Relaxed structures: F-43m GaAs(110) on R-3m CuInO2(11-20)

3 cells of GaAs(110) on 2 of CuInO2(11-20), with [1-1-2] along [2-201]; the film is strained by +2.4% and −4.6% in the plane and +0.0% along its normal. The learned potential PET-MAD placed the film on the substrate, for up to three pairs of terminations. DFT then relaxed up to 6 Å on each side of the interface, with the rest of the substrate held and the rest of the film rigid, and the same atoms of each slab alone.

The interface (36 As, 28 Cu, 36 Ga, 28 In and 56 O atoms), relaxed in r2SCAN+rVV10:
184
Lattice="-3.8097 5.786 0 -7.6194 -5.786 0 0 0 60.48" pbc="T T F"
O -8.395 -1.834 7.523
O -2.68 -1.834 7.523
O -8.748 1.81 7.534
O -3.033 1.81 7.534
In -6.668 -2.906 7.619
In -4.763 2.88 7.619
Cu -8.572 -0.012 7.652
Cu -2.858 -0.012 7.652
In -7.619 2.888 9.05
In -1.905 2.888 9.05
O -7.659 -3.983 9.195
O -5.676 -1.816 9.19
O -5.754 1.803 9.195
O -3.771 3.97 9.19
Cu -5.717 -0.007 9.266
Cu -3.812 5.779 9.266
In -6.666 -2.895 10.802
O -8.573 -1.833 10.771
O -2.859 -1.833 10.771
Cu -8.567 -0.003 10.762
Cu -2.852 -0.003 10.762
O -8.569 1.829 10.774
O -2.855 1.829 10.774
In -4.761 2.891 10.802
O -7.619 -3.955 12.418
In -3.81 -2.893 12.418
O -5.715 -1.831 12.418
Cu -5.715 0 12.418
Cu 0 0 12.418
O -5.715 1.831 12.418
In -1.905 2.893 12.418
O -3.81 3.955 12.418
In -6.667 -2.893 14.068
O -8.572 -1.831 14.068
O -2.857 -1.831 14.068
Cu -8.572 0 14.068
Cu -2.857 0 14.068
O -8.572 1.831 14.068
O -2.857 1.831 14.068
In -4.762 2.893 14.068
O -7.619 -3.955 15.717
In -3.81 -2.893 15.717
O -5.715 -1.831 15.717
Cu -5.715 0 15.717
Cu 0 0 15.717
O -5.715 1.831 15.717
In -1.905 2.893 15.717
O -3.81 3.955 15.717
In -6.667 -2.893 17.367
O -8.572 -1.831 17.367
O -2.857 -1.831 17.367
Cu -8.572 0 17.367
Cu -2.857 0 17.367
O -8.572 1.831 17.367
O -2.857 1.831 17.367
In -4.762 2.893 17.367
O -7.619 -3.955 19.016
In -3.81 -2.893 19.016
O -5.715 -1.831 19.016
Cu -5.715 0 19.016
Cu 0 0 19.016
O -5.715 1.831 19.016
In -1.905 2.893 19.016
O -3.81 3.955 19.016
In -6.667 -2.893 20.666
O -8.572 -1.831 20.666
O -2.857 -1.831 20.666
Cu -8.572 0 20.666
Cu -2.857 0 20.666
O -8.572 1.831 20.666
O -2.857 1.831 20.666
In -4.762 2.893 20.666
O -7.619 -3.955 22.316
In -3.81 -2.893 22.316
O -5.715 -1.831 22.316
Cu -5.715 0 22.316
Cu 0 0 22.316
O -5.715 1.831 22.316
In -1.905 2.893 22.316
O -3.81 3.955 22.316
In -6.667 -2.893 23.965
O -8.572 -1.831 23.965
O -2.857 -1.831 23.965
Cu -8.572 0 23.965
Cu -2.857 0 23.965
O -8.572 1.831 23.965
O -2.857 1.831 23.965
In -4.762 2.893 23.965
O -3.806 3.99 25.513
Cu -7.633 -5.754 25.613
In -9.531 -2.871 25.604
In -3.834 -2.822 25.623
O -5.74 -1.783 25.582
Cu -5.758 0.04 25.644
O -7.611 -3.925 25.656
O -5.736 1.864 25.65
O -8.491 -1.659 27.099
Cu -8.47 0.159 27.072
In -4.751 2.948 27.242
In -6.688 -2.837 27.314
O -2.867 -1.75 27.259
Cu -2.794 0.115 27.253
O -8.573 1.949 27.277
O -2.797 1.958 27.306
Cu -0.408 0.356 28.219
O -3.846 4.359 28.419
O -5.719 -1.675 28.742
In -9.601 -2.203 28.83
Cu -5.702 0.089 28.766
O -8.028 -3.659 29.031
In -3.803 -2.63 28.984
O -5.299 1.877 29.032
As -2.551 -0.158 30.437
Ga -8.093 -4.667 30.679
As -9.853 -0.197 30.719
Ga -4.345 1.5 30.697
Ga -8.117 1.463 30.873
As -6.212 0.036 31.136
Ga -2.486 -1.302 32.618
As -8.189 -3.125 32.654
Ga -9.982 -1.483 32.748
As -4.367 2.974 32.655
Ga -6.276 -1.71 32.783
As -4.262 -2.959 32.87
Ga -4.359 1.472 34.636
Ga -8.161 -4.404 34.72
As -10.048 -0.087 34.736
As -6.232 -0.093 34.676
As -2.469 -0.047 34.713
Ga -8.138 1.369 34.777
As -8.159 -2.967 36.705
As -4.349 -2.967 36.705
Ga -10.063 -1.486 36.705
Ga -6.254 -1.486 36.705
Ga -2.444 -1.486 36.705
As -4.349 2.819 36.705
Ga -8.159 -4.379 38.703
As -10.064 -0.074 38.703
As -6.254 -0.074 38.703
As -2.444 -0.074 38.703
Ga -8.159 1.407 38.703
Ga -4.349 1.407 38.703
As -8.159 -2.967 40.7
As -4.349 -2.967 40.7
Ga -10.063 -1.486 40.7
Ga -6.254 -1.486 40.7
Ga -2.444 -1.486 40.7
As -4.349 2.819 40.7
Ga -8.159 -4.379 42.698
As -10.064 -0.074 42.698
As -6.254 -0.074 42.698
As -2.444 -0.074 42.698
Ga -8.159 1.407 42.698
Ga -4.349 1.407 42.698
As -8.159 -2.967 44.696
As -4.349 -2.967 44.696
Ga -10.063 -1.486 44.696
Ga -6.254 -1.486 44.696
Ga -2.444 -1.486 44.696
As -4.349 2.819 44.696
Ga -8.159 -4.379 46.693
As -10.064 -0.074 46.693
As -6.254 -0.074 46.693
As -2.444 -0.074 46.693
Ga -8.159 1.407 46.693
Ga -4.349 1.407 46.693
As -8.159 -2.994 48.707
As -4.35 -2.994 48.707
Ga -10.063 -1.501 48.67
Ga -6.253 -1.501 48.67
Ga -2.444 -1.501 48.67
As -4.35 2.792 48.707
As -10.066 -0.063 50.663
As -6.257 -0.063 50.663
As -2.447 -0.063 50.663
Ga -8.16 -4.359 50.779
Ga -8.16 1.427 50.779
Ga -4.35 1.427 50.779
Ga -10.07 -1.894 52.229
Ga -6.261 -1.893 52.229
Ga -6.26 3.892 52.229
As -8.166 -3.14 52.928
As -4.356 -3.14 52.928
As -4.356 2.646 52.928

The strained slab of F-43m GaAs(110) alone (36 As and 36 Ga atoms), relaxed in r2SCAN+rVV10:
72
Lattice="-3.8097 5.786 0 -7.6194 -5.786 0 0 0 35.84" pbc="T T F"
As -10.09 -0.194 6.699
As -6.28 -0.195 6.699
As -2.471 -0.195 6.699
Ga -8.185 -4.737 7.4
Ga -8.185 1.049 7.4
Ga -4.376 1.048 7.4
Ga -10.09 -1.409 8.845
Ga -6.28 -1.409 8.845
Ga -2.471 -1.409 8.845
As -8.184 -2.9 8.956
As -4.375 -2.9 8.956
As -4.375 2.886 8.956
Ga -8.183 -4.337 10.949
As -10.086 -0.046 10.908
As -6.277 -0.046 10.909
As -2.467 -0.047 10.908
Ga -8.183 1.449 10.949
Ga -4.373 1.449 10.949
As -8.183 -2.916 12.925
As -4.373 -2.916 12.925
Ga -10.088 -1.435 12.925
Ga -6.278 -1.435 12.925
Ga -2.468 -1.435 12.925
As -4.373 2.87 12.925
Ga -8.183 -4.328 14.923
As -10.088 -0.023 14.923
As -6.278 -0.023 14.923
As -2.469 -0.023 14.923
Ga -8.183 1.458 14.923
Ga -4.373 1.458 14.923
As -8.183 -2.916 16.921
As -4.373 -2.916 16.921
Ga -10.088 -1.435 16.921
Ga -6.278 -1.435 16.921
Ga -2.468 -1.435 16.921
As -4.373 2.87 16.921
Ga -8.183 -4.328 18.918
As -10.088 -0.023 18.918
As -6.278 -0.023 18.918
As -2.469 -0.023 18.918
Ga -8.183 1.458 18.918
Ga -4.373 1.458 18.918
As -8.183 -2.916 20.916
As -4.373 -2.916 20.916
Ga -10.088 -1.435 20.916
Ga -6.278 -1.435 20.916
Ga -2.468 -1.435 20.916
As -4.373 2.87 20.916
Ga -8.183 -4.328 22.913
As -10.088 -0.023 22.913
As -6.278 -0.023 22.913
As -2.469 -0.023 22.913
Ga -8.183 1.458 22.913
Ga -4.373 1.458 22.913
As -8.184 -2.943 24.927
As -4.374 -2.943 24.927
Ga -10.087 -1.45 24.891
Ga -6.278 -1.45 24.891
Ga -2.468 -1.45 24.891
As -4.374 2.843 24.927
As -10.091 -0.013 26.883
As -6.281 -0.013 26.883
As -2.471 -0.013 26.883
Ga -8.184 -4.309 26.999
Ga -8.184 1.477 26.999
Ga -4.375 1.477 26.999
Ga -10.094 -1.843 28.449
Ga -6.285 -1.843 28.449
Ga -2.475 -1.843 28.449
As -8.19 -3.09 29.148
As -4.38 -3.09 29.148
As -4.38 2.696 29.148
